Relaxed structures: Pm-3m Pd3Sn(100) on Pnma YCuS2(100)

3 cells of Pd3Sn(100) on 2 of YCuS2(100), with [010] along [010]; the film is strained by +4.0% and −1.6% in the plane and −1.0% along its normal. The learned potential PET-MAD placed the film on the substrate, for up to three pairs of terminations. DFT then relaxed up to 6 Å on each side of the interface, with the rest of the substrate held and the rest of the film rigid, and the same atoms of each slab alone.

The interface (12 Cu, 27 Pd, 24 S, 9 Sn and 12 Y atoms), relaxed in r2SCAN+rVV10:
84
Lattice="3.9301 0 0 0 12.4583 0 0 0 43.2" pbc="T T F"
S 2.951 4.713 6.515
S 2.951 10.943 6.515
Y 0.985 6.043 7.571
Y 0.985 12.272 7.571
Cu 2.96 3.857 8.619
Cu 2.96 10.087 8.619
S 2.947 1.51 8.722
S 2.947 7.739 8.722
Cu 0.983 2.311 9.846
S 0.985 4.642 9.832
Cu 0.983 8.54 9.846
S 0.985 10.871 9.832
Y 2.949 6.207 11.055
Y 2.949 12.437 11.055
S 0.983 1.491 11.988
S 0.983 7.721 11.988
S 2.948 4.606 13.219
S 2.948 10.835 13.219
Y 0.983 3.086 14.159
Y 0.983 9.316 14.159
Cu 2.948 5.463 15.335
Cu 2.948 11.692 15.335
S 2.948 1.57 15.439
S 2.948 7.799 15.439
S 0.983 4.659 16.467
S 0.983 10.888 16.467
Cu 0.983 0.766 16.571
Cu 0.983 6.995 16.571
Y 2.948 3.143 17.746
Y 2.948 9.372 17.746
S 0.983 1.623 18.687
S 0.983 7.852 18.687
S 2.948 4.738 19.918
S 2.948 10.967 19.918
Y 0.983 0.07 20.852
Y 0.984 6.21 20.873
Cu 2.952 10.02 21.945
Cu 2.951 3.906 22.106
S 2.952 7.708 22.141
S 2.95 1.509 22.285
Cu 0.987 8.542 22.992
S 0.988 10.868 23.011
Cu 0.984 2.397 23.317
S 0.988 4.758 23.271
Y 2.954 12.051 24.455
Y 2.959 6.368 24.662
S 0.997 8.407 25.27
S 0.991 1.216 25.385
Pd 2.964 9.154 26.576
Pd 1 11.224 26.797
Pd 2.965 0.827 26.998
Pd 1.001 2.955 26.967
Pd 2.966 4.88 26.976
Pd 1 6.793 26.952
Pd 1.001 9.088 28.698
Sn 2.966 11.096 28.777
Pd 1.002 0.748 28.896
Sn 2.967 2.858 28.906
Pd 1.002 4.892 28.925
Sn 2.966 6.963 28.858
Pd 2.966 9.07 30.743
Pd 2.967 0.719 30.814
Pd 1.002 2.819 30.838
Pd 1.002 7.02 30.791
Pd 1.002 11.113 30.779
Pd 2.967 4.921 30.871
Sn 2.968 2.828 32.746
Sn 2.968 6.981 32.746
Sn 2.968 11.133 32.746
Pd 1.001 0.753 32.784
Pd 1.001 4.906 32.784
Pd 1.001 9.059 32.784
Pd 1.003 2.832 34.74
Pd 1.003 6.984 34.74
Pd 1.003 11.137 34.74
Pd 2.967 0.755 34.756
Pd 2.967 4.908 34.756
Pd 2.967 9.061 34.756
Pd 1.003 0.754 36.682
Sn 2.966 2.83 36.653
Pd 1.003 4.907 36.682
Sn 2.966 6.982 36.653
Pd 1.003 9.06 36.682
Sn 2.966 11.135 36.653

The strained slab of Pm-3m Pd3Sn(100) alone (27 Pd and 9 Sn atoms), relaxed in r2SCAN+rVV10:
36
Lattice="3.9301 0 0 0 12.4583 0 0 0 23.04" pbc="T T F"
Pd 2.979 0.717 6.673
Pd 1.014 2.793 6.695
Pd 2.979 4.869 6.673
Pd 1.014 6.946 6.693
Pd 2.979 9.023 6.673
Pd 1.014 11.099 6.693
Sn 2.979 2.794 8.485
Sn 2.979 6.946 8.484
Sn 2.979 11.099 8.484
Pd 1.014 0.716 8.584
Pd 1.014 4.871 8.584
Pd 1.014 9.022 8.584
Pd 2.979 0.717 10.527
Pd 1.014 2.794 10.519
Pd 2.979 4.869 10.527
Pd 1.014 6.947 10.52
Pd 2.979 9.023 10.527
Pd 1.014 11.099 10.52
Sn 2.98 2.793 12.435
Sn 2.98 6.946 12.435
Sn 2.98 11.099 12.435
Pd 1.014 0.718 12.473
Pd 1.014 4.871 12.473
Pd 1.014 9.024 12.473
Pd 2.979 0.72 14.445
Pd 1.015 2.797 14.43
Pd 2.979 4.873 14.445
Pd 1.015 6.95 14.43
Pd 2.979 9.026 14.445
Pd 1.015 11.103 14.43
Sn 2.978 2.795 16.342
Sn 2.978 6.948 16.342
Sn 2.978 11.101 16.342
Pd 1.015 0.72 16.372
Pd 1.015 4.873 16.372
Pd 1.015 9.025 16.372

The interface (12 Cu, 27 Pd, 24 S, 9 Sn and 12 Y atoms), relaxed in r2SCAN+rVV10:
84
Lattice="3.9301 0 0 0 12.4583 0 0 0 44.8" pbc="T T F"
S 2.951 4.713 7.077
S 2.951 10.943 7.077
Y 0.985 6.043 8.133
Y 0.985 12.272 8.133
Cu 2.96 3.857 9.182
Cu 2.96 10.087 9.182
S 2.947 1.51 9.285
S 2.947 7.739 9.285
Cu 0.983 2.311 10.409
S 0.985 4.642 10.394
Cu 0.983 8.54 10.409
S 0.985 10.871 10.394
Y 2.949 6.207 11.618
Y 2.949 12.437 11.618
S 0.983 1.491 12.55
S 0.983 7.721 12.55
S 2.948 4.606 13.781
S 2.948 10.835 13.781
Y 0.983 3.086 14.722
Y 0.983 9.316 14.722
Cu 2.948 5.463 15.897
Cu 2.948 11.692 15.897
S 2.948 1.57 16.001
S 2.948 7.799 16.001
S 0.983 4.659 17.029
S 0.983 10.888 17.029
Cu 0.983 0.766 17.133
Cu 0.983 6.995 17.133
Y 2.948 3.143 18.308
Y 2.948 9.372 18.308
S 0.983 1.623 19.249
S 0.983 7.852 19.249
S 2.948 4.738 20.48
S 2.948 10.967 20.48
Y 0.977 0.024 21.4
Y 0.977 6.253 21.406
S 2.932 1.592 22.592
Cu 2.933 3.95 22.619
Cu 2.927 10.172 22.62
S 2.928 7.797 22.661
Cu 0.965 2.43 23.599
Cu 0.954 8.636 23.582
S 0.966 4.754 23.762
S 0.961 10.972 23.779
Y 2.919 0.149 24.956
Y 2.916 6.307 25.036
S 0.948 1.716 25.741
S 0.96 7.911 25.777
Pd 0.574 6.609 27.818
Pd 0.605 2.614 27.954
Sn 2.576 4.603 28.058
Pd 0.614 10.894 28.055
Sn 2.6 0.448 28.239
Sn 2.603 8.887 28.163
Pd 0.623 4.674 29.94
Pd 2.59 6.735 29.889
Pd 2.591 2.592 29.967
Pd 0.635 8.788 30.017
Pd 0.634 0.514 30.083
Pd 2.591 10.872 30.06
Pd 0.624 2.632 31.924
Pd 0.626 6.708 31.893
Sn 2.588 4.669 32.008
Sn 2.592 8.777 32.044
Pd 0.626 10.865 31.958
Sn 2.594 0.524 32.063
Pd 0.626 0.507 33.925
Pd 2.592 2.583 33.925
Pd 0.626 4.66 33.925
Pd 2.592 6.736 33.925
Pd 0.626 8.812 33.925
Pd 2.592 10.889 33.925
Sn 2.591 0.504 35.936
Pd 0.627 2.582 35.858
Sn 2.591 4.657 35.936
Pd 0.627 6.735 35.858
Sn 2.591 8.81 35.936
Pd 0.627 10.888 35.858
Pd 0.625 0.505 37.737
Pd 0.625 4.658 37.737
Pd 0.625 8.811 37.737
Pd 2.592 2.579 37.763
Pd 2.592 6.732 37.763
Pd 2.592 10.885 37.763

The strained slab of Pm-3m Pd3Sn(100) alone (27 Pd and 9 Sn atoms), relaxed in r2SCAN+rVV10:
36
Lattice="3.9301 0 0 0 12.4583 0 0 0 23.04" pbc="T T F"
Pd 0.581 2.573 6.656
Pd 0.581 6.722 6.656
Pd 0.581 10.876 6.656
Sn 2.546 0.494 6.75
Sn 2.546 4.647 6.751
Sn 2.546 8.799 6.751
Pd 0.581 0.494 8.632
Pd 2.546 2.57 8.601
Pd 0.581 4.647 8.634
Pd 2.546 6.724 8.601
Pd 0.581 8.8 8.632
Pd 2.546 10.876 8.601
Pd 0.581 2.57 10.531
Pd 0.581 6.725 10.531
Pd 0.581 10.877 10.53
Sn 2.546 0.494 10.67
Sn 2.546 4.647 10.671
Sn 2.546 8.8 10.67
Pd 0.58 0.494 12.538
Pd 2.546 2.571 12.538
Pd 0.58 4.647 12.538
Pd 2.546 6.723 12.538
Pd 0.58 8.8 12.538
Pd 2.546 10.876 12.538
Sn 2.545 0.492 14.549
Pd 0.581 2.57 14.471
Sn 2.545 4.645 14.549
Pd 0.581 6.723 14.471
Sn 2.545 8.798 14.549
Pd 0.581 10.875 14.471
Pd 0.58 0.493 16.35
Pd 2.546 2.567 16.376
Pd 0.58 4.646 16.35
Pd 2.546 6.719 16.376
Pd 0.58 8.798 16.35
Pd 2.546 10.872 16.376
